Relaxed structures: P63/mmc Pt2B(10-10) on Pnma GeS(100)

3 cells of Pt2B(10-10) on 6 of GeS(100), with [1-210] along [001]; the film is strained by +4.7% and +0.6% in the plane and −3.5% along its normal. The learned potential PET-MAD placed the film on the substrate, for up to three pairs of terminations. DFT then relaxed up to 6 Å on each side of the interface, with the rest of the substrate held and the rest of the film rigid, and the same atoms of each slab alone.

The interface (30 B, 60 Ge, 60 Pt and 60 S atoms), relaxed in r2SCAN+rVV10:
210
Lattice="0 8.8186 0 -10.8062 0 0 0 0 50.4" pbc="T T F"
Ge -8.105 2.646 6.744
Ge -4.503 2.646 6.744
Ge -0.901 2.646 6.744
Ge -8.105 7.055 6.744
Ge -4.503 7.055 6.744
Ge -0.901 7.055 6.744
S -9.903 4.247 7.055
S -6.301 4.247 7.055
S -2.699 4.247 7.055
S -9.903 8.656 7.055
S -6.301 8.656 7.055
S -2.699 8.656 7.055
S -8.101 2.056 9.086
S -4.499 2.056 9.086
S -0.897 2.056 9.086
S -8.101 6.465 9.086
S -4.499 6.465 9.086
S -0.897 6.465 9.086
Ge -9.902 0.457 9.387
Ge -6.3 0.457 9.387
Ge -2.698 0.457 9.387
Ge -9.902 4.867 9.387
Ge -6.3 4.867 9.387
Ge -2.698 4.867 9.387
Ge -8.105 3.83 12.109
Ge -4.503 3.83 12.109
Ge -0.9 3.83 12.109
Ge -8.105 8.239 12.109
Ge -4.503 8.239 12.109
Ge -0.9 8.239 12.109
S -9.906 2.235 12.405
S -6.304 2.235 12.405
S -2.702 2.235 12.405
S -9.906 6.644 12.405
S -6.304 6.644 12.405
S -2.702 6.644 12.405
S -8.105 0.03 14.474
S -4.503 0.03 14.474
S -0.9 0.03 14.474
S -8.105 4.44 14.474
S -4.503 4.44 14.474
S -0.9 4.44 14.474
Ge -9.906 1.626 14.77
Ge -6.304 1.626 14.77
Ge -2.702 1.626 14.77
Ge -9.906 6.035 14.77
Ge -6.304 6.035 14.77
Ge -2.702 6.035 14.77
Ge -8.105 2.784 17.369
Ge -4.503 2.784 17.369
Ge -0.9 2.784 17.369
Ge -8.105 7.193 17.369
Ge -4.503 7.193 17.369
Ge -0.9 7.193 17.369
S -9.906 4.379 17.664
S -6.304 4.379 17.664
S -2.702 4.379 17.664
S -9.906 8.788 17.664
S -6.304 8.788 17.664
S -2.702 8.788 17.664
S -8.105 2.174 19.734
S -4.503 2.174 19.734
S -0.9 2.174 19.734
S -8.105 6.584 19.734
S -4.503 6.584 19.734
S -0.9 6.584 19.734
Ge -9.906 0.579 20.029
Ge -6.304 0.579 20.029
Ge -2.702 0.579 20.029
Ge -9.906 4.988 20.029
Ge -6.304 4.988 20.029
Ge -2.702 4.988 20.029
Ge -8.105 3.83 22.628
Ge -4.503 3.83 22.628
Ge -0.9 3.83 22.628
Ge -8.105 8.239 22.628
Ge -4.503 8.239 22.628
Ge -0.9 8.239 22.628
S -9.906 2.235 22.923
S -6.304 2.235 22.923
S -2.702 2.235 22.923
S -9.906 6.644 22.923
S -6.304 6.644 22.923
S -2.702 6.644 22.923
S -8.105 0.03 24.993
S -4.503 0.03 24.993
S -0.9 0.03 24.993
S -8.105 4.44 24.993
S -4.503 4.44 24.993
S -0.9 4.44 24.993
Ge -9.906 1.626 25.288
Ge -6.304 1.626 25.288
Ge -2.702 1.626 25.288
Ge -9.906 6.035 25.288
Ge -6.304 6.035 25.288
Ge -2.702 6.035 25.288
Ge -0.899 7.248 27.664
Ge -8.14 7.186 27.805
Ge -4.47 7.191 27.792
Ge -8.101 2.538 28.194
Ge -4.511 2.537 28.192
Ge -0.896 2.564 28.172
S -9.906 8.735 28.223
S -6.306 8.707 28.232
S -2.7 8.743 28.216
S -2.723 4.119 28.532
S -6.306 4.154 28.549
S -9.88 4.126 28.56
S -0.901 6.582 30.002
S -8.117 6.655 30.21
S -4.486 6.662 30.188
S -8.063 1.877 30.535
S -4.542 1.893 30.536
S -0.898 1.995 30.528
Ge -6.294 0.268 30.695
Ge -9.947 5.203 30.731
Ge -6.293 5.236 30.666
Ge -2.666 5.194 30.713
Ge -9.933 0.395 30.937
Ge -2.676 0.395 30.911
B -6.318 5.199 32.841
B -6.322 8.266 32.885
Pt -10.237 5.097 33.123
Pt -2.436 5.119 33.115
Pt -10.254 8.102 33.145
Pt -2.421 8.098 33.129
Pt -10.289 2.157 33.241
Pt -2.407 2.174 33.212
B -6.331 2.35 33.376
B -0.928 6.605 33.529
Pt -7.701 6.762 33.501
Pt -4.996 6.747 33.596
Pt -4.956 0.84 33.747
Pt -7.752 0.858 33.654
B -0.95 3.662 33.681
Pt -7.742 3.845 33.656
B -0.964 0.725 33.765
Pt -4.956 3.839 33.766
B -6.486 6.718 35.299
B -6.487 0.824 35.429
B -6.49 3.793 35.424
Pt -2.531 0.769 35.536
Pt -10.471 3.718 35.524
Pt -2.527 3.745 35.507
Pt -10.47 6.618 35.483
Pt -2.553 6.655 35.474
Pt -10.461 0.723 35.559
Pt -7.929 2.324 36.214
B -1.126 5.2 36.234
Pt -7.922 5.295 36.175
Pt -5.11 5.266 36.233
Pt -5.104 8.148 36.231
B -1.126 8.089 36.24
Pt -7.921 8.182 36.179
B -1.119 2.246 36.254
Pt -5.092 2.287 36.271
Pt -10.501 2.251 37.897
B -6.545 2.284 37.887
Pt -2.583 2.305 37.893
Pt -10.501 5.191 37.897
B -6.545 5.224 37.887
Pt -2.583 5.244 37.893
Pt -10.501 8.13 37.897
B -6.545 8.164 37.887
Pt -2.583 8.184 37.893
Pt -7.987 0.836 38.67
Pt -5.098 0.782 38.675
B -1.141 0.815 38.677
Pt -5.098 3.722 38.675
Pt -7.987 3.776 38.67
B -1.141 3.754 38.677
Pt -7.987 6.716 38.67
Pt -5.098 6.662 38.675
B -1.141 6.694 38.677
Pt -10.548 0.796 40.375
B -6.55 0.809 40.409
Pt -2.551 0.811 40.366
Pt -10.548 3.735 40.375
B -6.55 3.748 40.409
Pt -2.551 3.751 40.366
Pt -10.548 6.675 40.375
B -6.55 6.688 40.409
Pt -2.551 6.69 40.366
Pt -8.021 2.289 41.033
Pt -5.083 2.269 41.039
Pt -8.021 5.229 41.033
Pt -5.083 5.208 41.039
Pt -5.083 8.148 41.039
Pt -8.021 8.169 41.033
B -1.151 2.275 41.223
B -1.151 5.214 41.223
B -1.151 8.154 41.223
Pt -10.548 2.271 42.967
Pt -2.604 2.27 42.951
Pt -10.548 5.211 42.967
Pt -2.604 5.21 42.951
Pt -2.604 8.149 42.951
Pt -10.548 8.15 42.967
B -1.175 0.801 43.34
B -1.175 3.741 43.34
B -1.175 6.681 43.34
Pt -8.021 0.804 43.428
Pt -5.13 0.805 43.433
Pt -8.021 3.744 43.428
Pt -5.13 3.745 43.433
Pt -8.021 6.683 43.428
Pt -5.13 6.685 43.433
B -6.576 2.274 43.63
B -6.576 5.213 43.63
B -6.576 8.153 43.63

The strained slab of P63/mmc Pt2B(10-10) alone (30 B and 60 Pt atoms), relaxed in r2SCAN+rVV10:
90
Lattice="0 8.8186 0 -10.8062 0 0 0 0 24" pbc="T T F"
B -1.032 0.782 6.707
B -1.032 3.722 6.706
B -1.032 6.661 6.704
Pt -10.394 2.247 6.946
B -6.434 2.257 6.933
Pt -2.473 2.256 6.934
Pt -10.394 5.186 6.946
B -6.434 5.197 6.933
Pt -2.473 5.196 6.934
Pt -10.394 8.126 6.946
B -6.434 8.136 6.933
Pt -2.473 8.135 6.934
Pt -7.844 0.789 7.339
Pt -7.844 3.728 7.339
Pt -7.844 6.668 7.339
Pt -5.043 0.787 7.387
Pt -5.043 3.726 7.387
Pt -5.043 6.666 7.386
B -6.521 0.787 9.105
B -6.521 3.726 9.105
B -6.521 6.666 9.105
Pt -10.465 0.767 9.299
Pt -2.595 0.801 9.283
Pt -10.465 3.706 9.299
Pt -2.595 3.741 9.283
Pt -10.465 6.646 9.299
Pt -2.595 6.681 9.283
Pt -7.933 2.269 9.93
B -1.134 2.255 9.902
Pt -7.933 5.208 9.93
B -1.134 5.194 9.902
Pt -7.932 8.148 9.93
B -1.134 8.133 9.902
Pt -5.136 2.245 9.958
Pt -5.136 5.185 9.957
Pt -5.136 8.124 9.957
Pt -10.503 2.228 11.627
B -6.547 2.261 11.617
Pt -2.584 2.281 11.623
Pt -10.503 5.167 11.627
B -6.547 5.201 11.617
Pt -2.584 5.221 11.623
Pt -10.503 8.107 11.627
B -6.547 8.14 11.617
Pt -2.584 8.16 11.623
Pt -7.988 0.813 12.4
Pt -5.099 0.759 12.405
B -1.142 0.791 12.407
Pt -5.099 3.698 12.405
B -1.142 3.731 12.407
Pt -7.988 3.753 12.4
Pt -5.099 6.638 12.405
Pt -7.988 6.692 12.4
B -1.142 6.67 12.407
Pt -10.549 0.772 14.105
B -6.551 0.785 14.139
Pt -2.552 0.787 14.096
Pt -10.549 3.712 14.105
B -6.551 3.725 14.139
Pt -2.552 3.727 14.096
Pt -10.549 6.651 14.105
B -6.551 6.665 14.139
Pt -2.552 6.667 14.096
Pt -5.084 2.245 14.769
Pt -8.022 2.266 14.763
Pt -8.022 5.205 14.763
Pt -5.084 5.185 14.769
Pt -8.022 8.145 14.763
Pt -5.084 8.124 14.769
B -1.152 2.251 14.953
B -1.152 5.191 14.953
B -1.152 8.13 14.953
Pt -10.549 2.248 16.697
Pt -2.605 2.247 16.681
Pt -10.549 5.187 16.697
Pt -2.605 5.186 16.681
Pt -10.549 8.127 16.697
Pt -2.605 8.126 16.681
B -1.176 0.778 17.07
B -1.176 3.718 17.07
B -1.176 6.657 17.07
Pt -8.023 0.781 17.157
Pt -5.131 0.782 17.163
Pt -8.023 3.72 17.157
Pt -5.131 3.721 17.163
Pt -8.023 6.66 17.157
Pt -5.131 6.661 17.163
B -6.577 2.25 17.36
B -6.577 5.19 17.36
B -6.577 8.13 17.36
